Relaxed structures from a DFT study of Hf on In's site next to interstitial O in InGaZnO4 (P2/m); Ga and Zn ordered in rows, on the In site with 6 O at a mean 2.19 Å

They can include metastable forms, forms that only their symmetry keeps from distorting, and reference structures, such as a clean host or a free molecule. Many lattices were held, and may come from another functional. Learned potentials proposed many of the starting structures, and made any amorphous part.

A supercell with the defect (24 Ga, 1 Hf, 23 In, 97 O and 24 Zn atoms, charge +2, net moment 1 μB), relaxed in HSE06:
169
Lattice="-6.6269 -7.6318 8.5523 -6.6422 7.5823 -8.6074 -3.3892 -9.5682 -8.6349" pbc="T T T"
O -9.894 -1.995 -15.05
Ga -8.359 -2.93 -14.531
O -13.336 -5.773 -12.852
O -6.739 -5.748 -12.806
O -9.997 -0.126 -12.837
O -9.966 -5.76 -12.696
O -11.618 -2.907 -12.715
O -8.35 -2.932 -12.7
O -8.289 2.79 -12.617
In -11.661 -4.823 -11.724
In -8.358 0.837 -11.71
In -8.353 -4.839 -11.593
In -10.015 -1.976 -11.612
In -6.662 -1.962 -11.584
O -11.687 -6.723 -10.71
O -8.356 -1.027 -10.653
O -10.024 -3.894 -10.559
O -6.694 -3.892 -10.626
O -8.359 -6.733 -10.533
O -6.685 1.706 -10.464
Zn -13.307 -3.922 -8.792
Zn -11.662 -6.711 -8.725
Zn -5.035 -6.706 -8.692
Ga -11.604 -0.976 -8.699
Zn -8.328 -1.013 -8.666
Ga -13.296 -9.576 -8.592
Zn -3.408 -9.569 -8.615
Ga -8.377 -6.723 -8.587
Ga -10.024 -3.866 -8.617
Zn -6.673 -3.861 -8.639
Ga -4.999 -1.01 -8.572
Ga -6.758 -9.57 -8.541
O -10.031 -2.001 -8.508
Ga -6.674 1.798 -8.516
O -6.717 3.703 -8.455
Ga -8.355 4.68 -8.522
O -13.372 -7.705 -8.414
O -6.755 -7.682 -8.37
O -8.421 -4.834 -8.396
O -9.981 -7.653 -8.313
O -11.612 -4.786 -8.302
O -4.948 -4.775 -8.283
O -6.615 -1.906 -8.275
O -8.309 0.917 -8.232
O -13.475 -9.678 -6.577
O -11.62 -1.001 -6.638
O -6.739 -9.613 -6.465
O -15.017 -6.745 -6.485
O -8.406 -6.731 -6.457
O -8.338 4.685 -6.459
O -9.977 -9.541 -6.351
O -3.368 -3.859 -6.409
O -13.236 -3.781 -6.378
O -10.063 -3.838 -6.397
O -6.6 -3.826 -6.355
O -5.017 -1.036 -6.406
O -6.689 1.842 -6.441
O -4.932 4.836 -6.403
O -11.611 -6.668 -6.336
O -4.942 -6.676 -6.339
O -8.271 -0.989 -6.28
O -9.937 1.866 -6.25
Ga -8.366 -10.532 -6.171
Ga -10.004 -7.657 -6.169
Ga -3.333 -7.642 -6.159
Ga -4.974 -4.788 -6.151
Zn -11.68 -10.552 -6.104
Zn -5.031 -10.523 -6.067
Zn -13.322 -7.681 -6.112
Zn -6.682 -7.645 -6.098
Ga -11.651 -4.788 -6.125
Zn -8.34 -4.787 -6.09
Ga -6.632 -1.945 -6.146
Ga -8.306 0.91 -6.137
Zn -10.002 -1.921 -5.976
Zn -3.294 -1.931 -5.998
Zn -4.969 0.908 -6.037
Zn -6.635 3.77 -6.018
O -12.675 -1.614 -4.418
O -8.355 -10.534 -4.239
O -10.006 -7.673 -4.23
O -11.714 -4.805 -4.167
O -5.014 -4.792 -4.207
O -6.651 -1.961 -4.198
O -8.268 0.929 -4.202
O -9.999 -13.396 -4.116
O -11.673 -10.528 -4.122
O -13.287 -7.722 -4.129
O -6.664 -7.644 -4.122
O -8.328 -4.766 -4.104
O -4.968 0.942 -4.053
O -3.318 -1.9 -3.998
O -10.06 -1.836 -3.947
O -11.566 0.771 -3.945
In -11.667 -12.447 -3.115
In -8.36 -12.432 -3.116
In -10 -9.587 -3.134
In -6.688 -9.561 -3.137
In -11.643 -6.757 -3.121
In -8.342 -6.704 -3.132
In -5.021 -6.702 -3.13
In -10.004 -3.868 -3.12
In -6.677 -3.853 -3.073
In -3.373 -3.857 -3.067
In -8.248 -0.982 -3.122
In -5.022 -0.984 -3.057
In -9.911 1.923 -3.142
In -3.339 1.909 -3.061
In -6.625 1.887 -3.046
In -13.359 -4.045 -2.829
In -1.843 -0.941 -2.78
Hf -11.471 -0.911 -2.589
O -11.697 -14.379 -2.126
O -6.703 -11.477 -2.142
O -8.36 -8.621 -2.142
O -10.02 -5.768 -2.103
O -3.373 -5.785 -2.094
O -11.731 -2.908 -2.117
O -5.038 -2.909 -2.05
O -6.661 -0.037 -2.056
O -8.346 -14.365 -2.008
O -10 -11.483 -1.999
O -11.623 -8.638 -1.968
O -5.022 -8.584 -2.006
O -6.688 -5.754 -2.001
O -8.348 -2.881 -1.966
O -9.795 0.065 -1.951
O -1.751 -2.92 -1.844
O -3.435 0.039 -1.848
O -11.501 -0.937 -0.342
Zn -8.356 -8.577 -0.189
Ga -8.349 -14.331 -0.061
Ga -9.985 -11.481 -0.053
Zn -9.963 -5.771 -0.118
Ga -6.675 -5.76 -0.071
Zn -3.351 -5.746 -0.114
Zn -5.011 -2.895 -0.067
Zn -6.636 -0.02 -0.075
Zn -11.632 -2.93 -0.036
Ga -8.327 -2.907 -0.022
O -8.377 -12.455 0.133
O -6.607 -9.516 0.142
O -5.069 -6.686 0.12
O -9.944 -15.267 0.247
O -10.014 -9.606 0.165
O -11.662 -6.766 0.207
O -6.73 -3.897 0.195
O -8.34 -1.024 0.218
O -1.738 -0.992 0.171
O -8.255 -6.673 0.295
O -9.928 -3.835 0.285
O -3.314 -3.837 0.363
O -4.956 -0.959 0.351
Ga -6.597 -9.512 2.064
O -8.346 -2.917 2.145
O -8.194 -8.58 2.239
O -6.666 -5.804 2.238
O -9.876 -5.718 2.279
O -4.937 -2.847 2.275
Ga -9.933 -3.837 2.444
Zn -8.291 -12.388 2.547
Ga -8.271 -6.704 2.487
Zn -6.642 -3.851 2.522
Ga -3.33 -3.826 2.451
Zn -4.98 -6.718 2.621
O -8.32 -6.758 4.447
O -7.151 -9.841 4.45
In -6.648 -5.742 5.481
O -6.683 -7.719 6.494
